Relaxed crystal structures

In3AsS3 (Cm), relaxed in r2SCAN+rVV10:
{"group": "Cm", "cell": {"a": 13.635, "b": 4.058, "c": 7.06, "beta": 101.59}, "sites": [["In", "2a", 0, 0, 0], ["In", "2a", 0.2192, 0, 0.7627], ["In", "2a", 0.4801, 0, 0.4857], ["As", "2a", 0.4142, 0, 0.8036], ["S", "2a", 0.1797, 0, 0.0798], ["S", "2a", 0.6669, 0, 0.5459], ["S", "2a", 0.917, 0, 0.2902]]}

InGaS2 (P63mc), relaxed in r2SCAN+rVV10:
{"group": "P6_3mc", "cell": {"a": 3.713, "c": 16.01}, "sites": [["Ga", "2b", "1/3", "2/3", 0.167], ["In", "2b", "1/3", "2/3", 0.3305], ["S", "2b", "2/3", "1/3", 0.104], ["S", "2b", "2/3", "1/3", 0.4096]]}

InAlS2 (I4/mcm), relaxed in r2SCAN+rVV10:
{"group": "I4/mcm", "cell": {"a": 7.807, "c": 5.967}, "sites": [["In", "4a", 0, 0, 0.25], ["Al", "4b", 0, 0.5, 0.25], ["S", "8h", 0.1549, 0.6549, 0]]}

In2ZrS5 (P-3m1), relaxed in r2SCAN+rVV10:
{"group": "P-3m1", "cell": {"a": 3.751, "c": 14.911}, "sites": [["S", "1a", 0, 0, 0], ["In", "2d", "1/3", "2/3", 0.1199], ["S", "2d", "2/3", "1/3", 0.2036], ["S", "2d", "1/3", "2/3", 0.4057], ["Zr", "1b", 0, 0, 0.5]]}

InSI (R3m), relaxed in r2SCAN+rVV10:
{"group": "R3m", "cell": {"a": 3.94, "c": 19.502}, "sites": [["In", "3a", 0, 0, 0], ["S", "3a", 0, 0, 0.2734], ["I", "3a", 0, 0, 0.7714]]}

In2S3 (P63mc), relaxed in r2SCAN+rVV10:
{"group": "P6_3mc", "cell": {"a": 3.801, "c": 17.98}, "sites": [["S", "2b", "2/3", "1/3", 0.0824], ["In", "2a", 0, 0, 0.1503], ["S", "2b", "1/3", "2/3", 0.2492], ["In", "2b", "2/3", "1/3", 0.3481], ["S", "2a", 0, 0, 0.416]]}

ScIn5S9 (P63cm), relaxed in r2SCAN+rVV10:
{"group": "P6_3cm", "cell": {"a": 6.562, "c": 18.052}, "sites": [["S", "6c", 0.6777, 0, 0.0824], ["Sc", "2a", 0, 0, 0.1575], ["In", "4b", "1/3", "2/3", 0.1455], ["S", "6c", 0.3313, 0, 0.2476], ["In", "6c", 0.6675, 0, 0.3465], ["S", "2a", 0, 0, 0.4149], ["S", "4b", "1/3", "2/3", 0.4142]]}

ScIn5Se3S6 (P63cm), relaxed in r2SCAN+rVV10:
{"group": "P6_3cm", "cell": {"a": 6.659, "c": 18.28}, "sites": [["S", "6c", 0.673, 0, 0.0806], ["Sc", "2a", 0, 0, 0.1493], ["In", "4b", "1/3", "2/3", 0.1432], ["Se", "6c", 0.33, 0, 0.2477], ["In", "6c", 0.6682, 0, 0.351], ["S", "2a", 0, 0, 0.4176], ["S", "4b", "1/3", "2/3", 0.4162]]}

In5AlS9 (P63cm), relaxed in r2SCAN+rVV10:
{"group": "P6_3cm", "cell": {"a": 6.501, "c": 17.967}, "sites": [["S", "6c", 0.6949, 0, 0.085], ["Al", "2a", 0, 0, 0.1573], ["In", "4b", "1/3", "2/3", 0.1438], ["S", "6c", 0.3137, 0, 0.2442], ["In", "6c", 0.6748, 0, 0.3448], ["S", "2a", 0, 0, 0.4187], ["S", "4b", "1/3", "2/3", 0.4117]]}

In4Al2S9 (P63cm), relaxed in r2SCAN+rVV10:
{"group": "P6_3cm", "cell": {"a": 6.43, "c": 17.616}, "sites": [["S", "6c", 0.6248, 0, 0.088], ["In", "2a", 0, 0, 0.0638], ["Al", "4b", "1/3", "2/3", 0.1589], ["S", "6c", 0.3603, 0, 0.243], ["In", "6c", 0.6499, 0, 0.343], ["S", "2a", 0, 0, 0.4114], ["S", "4b", "1/3", "2/3", 0.4204]]}

LiInSeS (P3m1), relaxed in r2SCAN:
{"group": "P3m1", "cell": {"a": 3.826, "c": 6.418}, "sites": [["In", "1a", 0, 0, 0], ["S", "1b", "1/3", "2/3", 0.2332], ["Se", "1c", "2/3", "1/3", 0.7492], ["Li", "1a", 0, 0, 0.4853]]}

NaInSeS (P3m1), relaxed in r2SCAN+rVV10:
{"group": "P3m1", "cell": {"a": 3.87, "c": 6.876}, "sites": [["In", "1a", 0, 0, 0], ["S", "1b", "1/3", "2/3", 0.2133], ["Se", "1c", "2/3", "1/3", 0.771], ["Na", "1a", 0, 0, 0.4841]]}

NaLiIn2Se2S2 (P-3m1), relaxed in r2SCAN+rVV10:
{"group": "P-3m1", "cell": {"a": 3.838, "c": 13.28}, "sites": [["Li", "1a", 0, 0, 0], ["S", "2d", "1/3", "2/3", 0.1205], ["In", "2c", 0, 0, 0.2324], ["Se", "2d", "2/3", "1/3", 0.352], ["Na", "1b", 0, 0, 0.5]]}

LiInSeS (P3m1), relaxed in r2SCAN:
{"group": "P3m1", "cell": {"a": 3.886, "c": 6.745}, "sites": [["In", "1a", 0, 0, 0], ["S", "1b", "1/3", "2/3", 0.2375], ["Se", "1c", "2/3", "1/3", 0.7851], ["Li", "1c", "2/3", "1/3", 0.4073]]}

NaAgIn2Se2S2 (R-3m), relaxed in r2SCAN:
{"group": "R-3m", "cell": {"a": 3.888, "c": 40.191}, "sites": [["Na", "3a", 0, 0, 0], ["Ag", "3b", 0, 0, 0.5], ["In", "6c", 0, 0, 0.0887], ["Se", "6c", 0, 0, 0.3827], ["S", "6c", 0, 0, 0.2082]]}

NaLi2In3Se3S3 (P31m), relaxed in r2SCAN:
{"group": "P31m", "cell": {"a": 6.668, "c": 6.614}, "sites": [["In", "1a", 0, 0, 0], ["In", "2b", "1/3", "2/3", 0.0047], ["S", "3c", 0.3369, 0, 0.2278], ["Se", "3c", 0.6619, 0, 0.762], ["Na", "1a", 0, 0, 0.4874], ["Li", "2b", "1/3", "2/3", 0.4875]]}

NaLi2In3Se3S3 (P31m), relaxed in r2SCAN+rVV10:
{"group": "P31m", "cell": {"a": 6.638, "c": 6.567}, "sites": [["In", "1a", 0, 0, 0], ["In", "2b", "1/3", "2/3", 0.0049], ["S", "3c", 0.337, 0, 0.2298], ["Se", "3c", 0.6616, 0, 0.7601], ["Na", "1a", 0, 0, 0.4876], ["Li", "2b", "1/3", "2/3", 0.4881]]}

NaLi2In3Se3S3 (Cm), relaxed in r2SCAN+rVV10:
{"group": "Cm", "cell": {"a": 6.666, "b": 11.56, "c": 6.817, "beta": 108.88}, "sites": [["Na", "2a", 0, 0.5, 0], ["Li", "4b", 0.0017, 0.1699, 0.0061], ["In", "2a", 0.994, 0, 0.4789], ["In", "4b", 0.9909, 0.3332, 0.4787], ["S", "2a", 0.242, 0, 0.251], ["S", "4b", 0.2534, 0.3294, 0.2484], ["Se", "2a", 0.7431, 0, 0.7178], ["Se", "4b", 0.737, 0.3304, 0.7253]]}

NaLi2In3Se3S3 (I212121), relaxed in r2SCAN+rVV10:
{"group": "I2_12_12_1", "cell": {"a": 5.917, "b": 6.097, "c": 33.938}, "sites": [["Na", "4c", 0, 0.25, 0.1303], ["Li", "4c", 0, 0.25, 0.4657], ["Li", "4c", 0, 0.25, 0.794], ["In", "4c", 0, 0.25, 0.2917], ["In", "4c", 0, 0.25, 0.6251], ["In", "4c", 0, 0.25, 0.9595], ["Se", "4a", 0.2578, 0, 0.25], ["Se", "8d", 0.2455, 0.0147, 0.4199], ["S", "4b", 0.25, 0.4872, 0], ["S", "8d", 0.2326, 0.4794, 0.6697]]}
